Relaxed structures: Mg3CdS4

In Mg3CdS4, one S atom in 16 was replaced by Cl, Se or Te. All runs used one cell of 32 atoms, in which the atoms and the lattice relaxed.

Mg3CdS4 (P-43m), relaxed in r2SCAN (our DFT code):
{"group": "P-43m", "cell": {"a": 5.714}, "sites": [["Cd", "1a", 0, 0, 0], ["Mg", "3c", 0, 0.5, 0.5], ["S", "4e", 0.2567, 0.2567, 0.7433]]}

Mg3CdS4 (P-43m), relaxed in AM05 (VASP):
{"group": "P-43m", "cell": {"a": 5.711}, "sites": [["Cd", "1a", 0, 0, 0], ["Mg", "3c", 0, 0.5, 0.5], ["S", "4e", 0.2559, 0.2559, 0.7441]]}

Mg3CdS4 (P-43m), relaxed in SOGGA11 (VASP):
{"group": "P-43m", "cell": {"a": 5.849}, "sites": [["Cd", "1a", 0, 0, 0], ["Mg", "3c", 0, 0.5, 0.5], ["S", "4e", 0.2574, 0.2574, 0.7426]]}

Mg3CdS4 (P-43m), relaxed in r2SCAN+D3(BJ) (our DFT code):
{"group": "P-43m", "cell": {"a": 5.684}, "sites": [["Cd", "1a", 0, 0, 0], ["Mg", "3c", 0, 0.5, 0.5], ["S", "4e", 0.2569, 0.2569, 0.7431]]}

Cl substituting for S in Mg3CdS4 (P-43m), 1 in 16, relaxed in r2SCAN (our DFT code):
{"group": "R3m", "cell": {"a": 16.233, "c": 9.99}, "sites": [["Cd", "3a", 0, 0, 0.9835], ["Cd", "9b", 0.1671, 0.3341, 0.3352], ["Cl", "3a", 0, 0, 0.2813], ["Mg", "9b", 0.0842, 0.1684, 0.6655], ["Mg", "9b", 0.1769, 0.0884, 0.3391], ["Mg", "18c", 0.0834, 0.4163, 0.6655], ["S", "9b", 0.0877, 0.1754, 0.9109], ["S", "9b", 0.1616, 0.0808, 0.5814], ["S", "9b", 0.167, 0.334, 0.5894], ["S", "18c", 0.0852, 0.4151, 0.913]]}

Cl substituting for S in Mg3CdS4 (P-43m), 1 in 16, relaxed in PBEsol (our DFT code):
{"group": "R3m", "cell": {"a": 16.197, "c": 9.926}, "sites": [["Cd", "3a", 0, 0, 0.9719], ["Cd", "9b", 0.1673, 0.3347, 0.3345], ["Cl", "3a", 0, 0, 0.2661], ["Mg", "9b", 0.0843, 0.1686, 0.6663], ["Mg", "9b", 0.1762, 0.0881, 0.3391], ["Mg", "18c", 0.0828, 0.4155, 0.6665], ["S", "9b", 0.087, 0.1741, 0.9142], ["S", "9b", 0.1613, 0.0806, 0.5825], ["S", "9b", 0.167, 0.3341, 0.5889], ["S", "18c", 0.0849, 0.4155, 0.9143]]}

Cl substituting for S in Mg3CdS4 (P-43m), 1 in 16, relaxed in r2SCAN+D3(BJ) (our DFT code):
{"group": "R3m", "cell": {"a": 16.141, "c": 9.943}, "sites": [["Cd", "3a", 0, 0, 0.9881], ["Cd", "9b", 0.1671, 0.3342, 0.3354], ["Cl", "3a", 0, 0, 0.2853], ["Mg", "9b", 0.0841, 0.1682, 0.6655], ["Mg", "9b", 0.1769, 0.0884, 0.3386], ["Mg", "18c", 0.0835, 0.4164, 0.6651], ["S", "9b", 0.0877, 0.1753, 0.9105], ["S", "9b", 0.1616, 0.0808, 0.5809], ["S", "9b", 0.1669, 0.3338, 0.5895], ["S", "18c", 0.0852, 0.4151, 0.9124]]}

Cl substituting for S in Mg3CdS4 (P-43m), 1 in 16, relaxed in HSE06 (VASP):
{"group": "R3m", "cell": {"a": 16.22, "c": 10.002}, "sites": [["Cd", "3a", 0, 0, 0.9881], ["Cd", "9b", 0.1669, 0.3337, 0.335], ["Cl", "3a", 0, 0, 0.291], ["Mg", "9b", 0.0842, 0.1684, 0.665], ["Mg", "9b", 0.1775, 0.0887, 0.3392], ["Mg", "18c", 0.0838, 0.4168, 0.665], ["S", "9b", 0.088, 0.176, 0.9093], ["S", "9b", 0.1622, 0.0811, 0.5813], ["S", "9b", 0.167, 0.334, 0.5887], ["S", "18c", 0.0851, 0.4148, 0.9125]]}

Cl substituting for S in Mg3CdS4 (P-43m), 1 in 16, relaxed in LDA (CP2K):
{"group": "R3m", "cell": {"a": 16.159, "c": 9.907}, "sites": [["Cd", "3a", 0, 0, 0.9737], ["Cd", "9b", 0.1672, 0.3344, 0.3339], ["Cl", "3a", 0, 0, 0.2608], ["Mg", "9b", 0.0841, 0.1681, 0.6673], ["Mg", "9b", 0.1757, 0.0878, 0.3392], ["Mg", "18c", 0.0831, 0.4154, 0.6667], ["S", "9b", 0.0867, 0.1735, 0.915], ["S", "9b", 0.1613, 0.0807, 0.5828], ["S", "9b", 0.1668, 0.3335, 0.5883], ["S", "18c", 0.0848, 0.4153, 0.9143]]}

Se substituting for S in Mg3CdS4 (P-43m), 1 in 16, relaxed in r2SCAN (our DFT code):
{"group": "R3m", "cell": {"a": 16.212, "c": 9.923}, "sites": [["Cd", "3a", 0, 0, 0.9923], ["Cd", "9b", 0.0008, 0.5004, 0.0008], ["Mg", "9b", 0.0835, 0.1669, 0.6658], ["Mg", "9b", 0.1729, 0.0865, 0.3362], ["Mg", "18c", 0.0842, 0.4168, 0.6666], ["S", "9b", 0.0001, 0.5, 0.2567], ["S", "9b", 0.086, 0.1721, 0.9128], ["S", "9b", 0.1631, 0.0816, 0.5829], ["S", "18c", 0.084, 0.413, 0.9143], ["Se", "3a", 0, 0, 0.2567]]}

Se substituting for S in Mg3CdS4 (P-43m), 1 in 16, relaxed in PBEsol (our DFT code):
{"group": "R3m", "cell": {"a": 16.151, "c": 9.887}, "sites": [["Cd", "3a", 0, 0, 0.9922], ["Cd", "9b", 0.0008, 0.5004, 0.0009], ["Mg", "9b", 0.0834, 0.1669, 0.6656], ["Mg", "9b", 0.1732, 0.0866, 0.3364], ["Mg", "18c", 0.0843, 0.4169, 0.6666], ["S", "9b", 0.0001, 0.5001, 0.2556], ["S", "9b", 0.0857, 0.1713, 0.9131], ["S", "9b", 0.1639, 0.0819, 0.5834], ["S", "18c", 0.0836, 0.4134, 0.9146], ["Se", "3a", 0, 0, 0.256]]}

Se substituting for S in Mg3CdS4 (P-43m), 1 in 16, relaxed in SOGGA11 (VASP):
{"group": "R3m", "cell": {"a": 16.599, "c": 10.157}, "sites": [["Cd", "3a", 0, 0, 0.9923], ["Cd", "9b", 0.0006, 0.5003, 0.0008], ["Mg", "9b", 0.0835, 0.167, 0.6659], ["Mg", "9b", 0.1726, 0.0863, 0.3359], ["Mg", "18c", 0.084, 0.4167, 0.6666], ["S", "9b", 0.0862, 0.1724, 0.9129], ["S", "9b", 0.1626, 0.0813, 0.5824], ["S", "9b", 0.1667, 0.3333, 0.5908], ["S", "18c", 0.0844, 0.4129, 0.9142], ["Se", "3a", 0, 0, 0.2571]]}

Se substituting for S in Mg3CdS4 (P-43m), 1 in 16, relaxed in r2SCAN+D3(BJ) (our DFT code):
{"group": "R3m", "cell": {"a": 16.128, "c": 9.871}, "sites": [["Cd", "3a", 0, 0, 0.9922], ["Cd", "9b", 0.0009, 0.5004, 0.0009], ["Mg", "9b", 0.0835, 0.1669, 0.6657], ["Mg", "9b", 0.173, 0.0865, 0.3363], ["Mg", "18c", 0.0842, 0.4169, 0.6666], ["S", "9b", 0.0001, 0.5, 0.2569], ["S", "9b", 0.0861, 0.1722, 0.9128], ["S", "9b", 0.163, 0.0815, 0.5829], ["S", "18c", 0.084, 0.4129, 0.9142], ["Se", "3a", 0, 0, 0.2569]]}

Se substituting for S in Mg3CdS4 (P-43m), 1 in 16, relaxed in HSE06 (our DFT code):
{"group": "R3m", "cell": {"a": 16.221, "c": 9.928}, "sites": [["Cd", "3a", 0, 0, 0.9925], ["Cd", "9b", 0.0008, 0.5004, 0.0009], ["Mg", "9b", 0.0835, 0.1669, 0.6657], ["Mg", "9b", 0.1731, 0.0865, 0.3363], ["Mg", "18c", 0.0842, 0.4169, 0.6666], ["S", "9b", 0.0001, 0.5, 0.2566], ["S", "9b", 0.086, 0.172, 0.9128], ["S", "9b", 0.1632, 0.0816, 0.5829], ["S", "18c", 0.084, 0.413, 0.9143], ["Se", "3a", 0, 0, 0.2568]]}

Se substituting for S in Mg3CdS4 (P-43m), 1 in 16, relaxed in LDA (CP2K):
{"group": "R3m", "cell": {"a": 16.108, "c": 9.867}, "sites": [["Cd", "3a", 0, 0, 0.9909], ["Cd", "9b", 0.0006, 0.5003, 0.0012], ["Mg", "9b", 0.0835, 0.1669, 0.6663], ["Mg", "9b", 0.1722, 0.0861, 0.3362], ["Mg", "18c", 0.0836, 0.4166, 0.6666], ["S", "9b", 0, 0.5, 0.2557], ["S", "9b", 0.0858, 0.1716, 0.9133], ["S", "9b", 0.1638, 0.0819, 0.5833], ["S", "18c", 0.0838, 0.4138, 0.9145], ["Se", "3a", 0, 0, 0.2543]]}

Te substituting for S in Mg3CdS4 (P-43m), 1 in 16, relaxed in r2SCAN (our DFT code):
{"group": "R3m", "cell": {"a": 16.297, "c": 9.968}, "sites": [["Cd", "3a", 0, 0, 0.9798], ["Cd", "9b", 0.0024, 0.5012, 0.0023], ["Mg", "9b", 0.0836, 0.1673, 0.6642], ["Mg", "9b", 0.1837, 0.0918, 0.3413], ["Mg", "18c", 0.0857, 0.4172, 0.6665], ["S", "9b", 0.0003, 0.5001, 0.2567], ["S", "9b", 0.0868, 0.1735, 0.9101], ["S", "9b", 0.1648, 0.0824, 0.5858], ["S", "18c", 0.0815, 0.4106, 0.914], ["Te", "3a", 0, 0, 0.2563]]}

Te substituting for S in Mg3CdS4 (P-43m), 1 in 16, relaxed in PBEsol (our DFT code):
{"group": "R3m", "cell": {"a": 16.23, "c": 9.931}, "sites": [["Cd", "3a", 0, 0, 0.9804], ["Cd", "9b", 0.0023, 0.5012, 0.0024], ["Mg", "9b", 0.0836, 0.1672, 0.6639], ["Mg", "9b", 0.1841, 0.092, 0.3415], ["Mg", "18c", 0.0858, 0.4172, 0.6664], ["S", "9b", 0.0004, 0.5002, 0.2556], ["S", "9b", 0.0864, 0.1727, 0.9102], ["S", "9b", 0.1656, 0.0828, 0.5863], ["S", "18c", 0.081, 0.411, 0.9142], ["Te", "3a", 0, 0, 0.2563]]}

Te substituting for S in Mg3CdS4 (P-43m), 1 in 16, relaxed in AM05 (VASP):
{"group": "R3m", "cell": {"a": 16.283, "c": 9.962}, "sites": [["Cd", "3a", 0, 0, 0.981], ["Cd", "9b", 0.0021, 0.5011, 0.0023], ["Mg", "9b", 0.0836, 0.1672, 0.6641], ["Mg", "9b", 0.184, 0.092, 0.3414], ["Mg", "18c", 0.0857, 0.4172, 0.6663], ["S", "9b", 0.0004, 0.5002, 0.2559], ["S", "9b", 0.0864, 0.1728, 0.9103], ["S", "9b", 0.1653, 0.0826, 0.586], ["S", "18c", 0.0812, 0.411, 0.9141], ["Te", "3a", 0, 0, 0.2565]]}

Te substituting for S in Mg3CdS4 (P-43m), 1 in 16, relaxed in SOGGA11 (VASP):
{"group": "R3m", "cell": {"a": 16.667, "c": 10.175}, "sites": [["Cd", "3a", 0, 0, 0.9768], ["Cd", "9b", 0.002, 0.501, 0.0012], ["Mg", "9b", 0.0835, 0.167, 0.6648], ["Mg", "9b", 0.183, 0.0915, 0.3407], ["Mg", "18c", 0.0852, 0.417, 0.6669], ["S", "9b", 0.0002, 0.5001, 0.2574], ["S", "9b", 0.0871, 0.1741, 0.9108], ["S", "9b", 0.1639, 0.082, 0.5851], ["S", "18c", 0.082, 0.4105, 0.9144], ["Te", "3a", 0, 0, 0.2554]]}

Te substituting for S in Mg3CdS4 (P-43m), 1 in 16, relaxed in r2SCAN+D3(BJ) (our DFT code):
{"group": "R3m", "cell": {"a": 16.211, "c": 9.916}, "sites": [["Cd", "3a", 0, 0, 0.9796], ["Cd", "9b", 0.0025, 0.5013, 0.0023], ["Mg", "9b", 0.0836, 0.1673, 0.6641], ["Mg", "9b", 0.1839, 0.0919, 0.3414], ["Mg", "18c", 0.0858, 0.4172, 0.6665], ["S", "9b", 0.0003, 0.5002, 0.2568], ["S", "9b", 0.0868, 0.1737, 0.91], ["S", "9b", 0.1647, 0.0824, 0.5859], ["S", "18c", 0.0814, 0.4105, 0.9139], ["Te", "3a", 0, 0, 0.2565]]}

Te substituting for S in Mg3CdS4 (P-43m), 1 in 16, relaxed in HSE06 (our DFT code):
{"group": "R3m", "cell": {"a": 16.303, "c": 9.973}, "sites": [["Cd", "3a", 0, 0, 0.9803], ["Cd", "9b", 0.0022, 0.5011, 0.0024], ["Mg", "9b", 0.0836, 0.1673, 0.6642], ["Mg", "9b", 0.1837, 0.0918, 0.3412], ["Mg", "18c", 0.0857, 0.4171, 0.6664], ["S", "9b", 0.0003, 0.5001, 0.2566], ["S", "9b", 0.0867, 0.1733, 0.9101], ["S", "9b", 0.1648, 0.0824, 0.5857], ["S", "18c", 0.0815, 0.4107, 0.914], ["Te", "3a", 0, 0, 0.2566]]}

Te substituting for S in Mg3CdS4 (P-43m), 1 in 16, relaxed in LDA (CP2K):
{"group": "R3m", "cell": {"a": 16.191, "c": 9.906}, "sites": [["Cd", "3a", 0, 0, 0.9787], ["Cd", "9b", 0.0029, 0.5014, 0.0017], ["Mg", "9b", 0.0837, 0.1674, 0.6641], ["Mg", "9b", 0.1829, 0.0915, 0.3427], ["Mg", "18c", 0.0862, 0.4172, 0.6661], ["S", "9b", 0.0006, 0.5003, 0.2549], ["S", "9b", 0.0863, 0.1727, 0.9103], ["S", "9b", 0.1657, 0.0829, 0.5874], ["S", "18c", 0.0814, 0.411, 0.9144], ["Te", "3a", 0, 0, 0.255]]}
